Relaxed structures: C2/m BiS2(10-1) on Immm Sr2PdO3(101)

1 cell of BiS2(10-1) on 2 of Sr2PdO3(101), with [010] along [010]; the film is strained by +4.2% and −0.8% in the plane and −0.7% along its normal. The learned potential PET-MAD placed the film on the substrate, for up to three pairs of terminations. DFT then relaxed up to 6 Å on each side of the interface, with the rest of the substrate held and the rest of the film rigid, and the same atoms of each slab alone.

The interface (16 Bi, 42 O, 14 Pd, 32 S and 28 Sr atoms), relaxed in r2SCAN+rVV10:
132
Lattice="3.9924 0 0 0 13.2548 0 0 0 60.48" pbc="T T F"
Sr 0.002 1.306 7.429
Sr 1.999 7.934 7.429
O 0.006 3.559 8.053
O 2.002 10.187 8.053
Pd 0.001 5.551 8.327
Pd 1.998 12.178 8.327
O 1.997 5.752 8.531
O 0 12.379 8.531
O 1.997 0.999 8.785
O 0.001 7.626 8.785
Sr 1.999 3.42 9.573
Sr 0.003 10.047 9.573
Sr 0 0.325 10.677
Sr 1.996 6.952 10.677
O 0.002 2.681 11.344
O 1.998 9.309 11.344
O 1.997 4.727 11.777
O 0 11.355 11.777
Pd 0.001 4.637 11.899
Pd 1.997 11.265 11.899
O 1.996 0.018 12.369
O 0 6.645 12.369
Sr 1.996 2.391 13.023
Sr 0 9.018 13.023
Sr 1.996 6.014 14.02
Sr 0 12.642 14.02
O 0 1.76 14.674
O 1.996 8.388 14.674
Pd 0 3.736 15.217
O 1.996 3.736 15.217
O 0 10.363 15.217
Pd 1.996 10.363 15.217
O 0 5.711 15.761
O 1.996 12.338 15.761
Sr 1.996 1.457 16.415
Sr 0 8.084 16.415
Sr 1.996 5.081 17.412
Sr 0 11.708 17.412
O 0 0.826 18.066
O 1.996 7.454 18.066
Pd 0 2.802 18.61
O 1.996 2.802 18.61
O 0 9.429 18.61
Pd 1.996 9.429 18.61
O 0 4.777 19.154
O 1.996 11.405 19.154
Sr 1.996 0.523 19.807
Sr 0 7.15 19.807
Sr 1.996 4.147 20.805
Sr 0 10.774 20.805
O 1.996 6.52 21.458
O 0 13.147 21.458
Pd 0 1.868 22.002
O 1.996 1.868 22.002
O 0 8.495 22.002
Pd 1.996 8.495 22.002
O 0 3.843 22.546
O 1.996 10.471 22.546
Sr 0 6.216 23.199
Sr 1.996 12.844 23.199
Sr 1.996 3.213 24.197
Sr 0 9.84 24.197
O 1.995 5.594 24.909
O 3.992 12.207 24.859
Pd 3.992 0.967 25.333
O 3.992 7.589 25.312
O 1.995 0.896 25.357
Pd 1.995 7.556 25.522
O 3.991 2.947 25.801
O 1.995 9.525 26.052
Sr 3.991 5.25 26.534
Sr 1.995 11.937 26.565
Sr 1.993 2.261 27.59
Sr 3.991 8.958 27.695
O 1.993 4.682 28.374
O 3.99 11.306 28.449
O 3.99 6.585 28.602
O 1.993 13.23 28.582
Pd 3.99 0.147 28.809
O 3.989 2.141 28.942
Pd 1.994 6.61 28.875
O 1.995 8.657 29.352
Sr 3.988 4.24 29.937
Sr 1.993 11.253 29.971
S 1.987 2.453 31.429
Bi 1.996 7.898 31.375
S 3.989 9.644 31.857
S 0.001 5.983 32.716
S 1.982 12.692 32.79
Bi 3.986 1.62 32.947
S 3.967 4.472 34.1
S 1.976 11.808 34.666
Bi 3.974 9.726 34.879
S 1.976 2.015 35.325
S 1.976 7.946 35.769
Bi 1.962 4.525 36.146
Bi 3.971 0.899 36.948
S 3.973 10.629 37.321
S 3.971 3.354 37.858
Bi 1.978 8.919 38.241
S 3.972 6.787 38.394
S 1.974 0.775 38.972
S 1.979 12.113 39.786
S 3.98 6.087 40.362
Bi 1.978 3.961 40.509
S 3.973 9.508 40.897
S 3.974 2.249 41.439
Bi 3.977 11.97 41.812
Bi 1.975 8.386 42.572
S 1.977 4.861 42.945
S 1.975 10.841 43.482
Bi 3.975 3.151 43.865
S 1.975 1.019 44.018
S 3.97 8.262 44.596
S 3.975 6.345 45.41
S 1.984 0.32 45.986
Bi 3.974 11.448 46.133
S 1.977 3.741 46.521
S 1.978 9.736 47.063
Bi 1.981 6.202 47.436
Bi 3.984 2.607 48.104
S 3.966 12.311 48.585
S 3.966 5.04 49.049
S 3.972 8.433 49.635
Bi 1.981 10.551 49.572
S 1.985 2.548 50.153
S 1.847 0.649 50.918
S 3.98 7.633 51.547
Bi 1.982 5.43 51.624
S 0.037 11.218 52.213
Bi 3.855 0.273 52.729
S 3.987 4.505 53.067

The strained slab of C2/m BiS2(10-1) alone (16 Bi and 32 S atoms), relaxed in r2SCAN+rVV10:
48
Lattice="3.9924 0 0 0 13.2548 0 0 0 35.84" pbc="T T F"
S 1.945 2.372 6.976
Bi 1.922 7.148 7.274
S 3.92 8.883 7.309
Bi 3.929 1.544 8.472
S 1.961 12.617 8.564
S 3.944 6.417 9.131
S 3.97 4.526 9.948
S 1.978 11.907 10.514
Bi 3.967 9.836 10.655
S 1.969 2.031 11.094
S 1.977 8.059 11.563
Bi 1.973 4.474 12.002
Bi 3.968 0.919 12.726
S 3.97 10.649 13.099
S 3.968 3.374 13.636
Bi 1.975 8.939 14.019
S 3.968 6.806 14.172
S 1.971 0.795 14.75
S 1.976 12.133 15.564
S 3.977 6.107 16.14
Bi 1.975 3.981 16.287
S 3.97 9.528 16.675
S 3.971 2.268 17.217
Bi 3.974 11.99 17.59
Bi 1.972 8.406 18.35
S 1.974 4.881 18.723
S 1.972 10.861 19.26
Bi 3.971 3.171 19.643
S 1.972 1.039 19.796
S 3.967 8.282 20.374
S 3.972 6.365 21.188
S 1.981 0.339 21.764
Bi 3.971 11.468 21.911
S 1.974 3.76 22.299
S 1.975 9.756 22.841
Bi 1.978 6.222 23.214
Bi 3.981 2.626 23.882
S 3.963 12.331 24.363
S 3.963 5.06 24.827
S 3.969 8.453 25.413
Bi 1.978 10.571 25.35
S 1.982 2.568 25.931
S 1.844 0.668 26.696
S 3.977 7.653 27.325
Bi 1.979 5.45 27.402
S 0.034 11.237 27.991
Bi 3.852 0.293 28.507
S 3.984 4.525 28.845
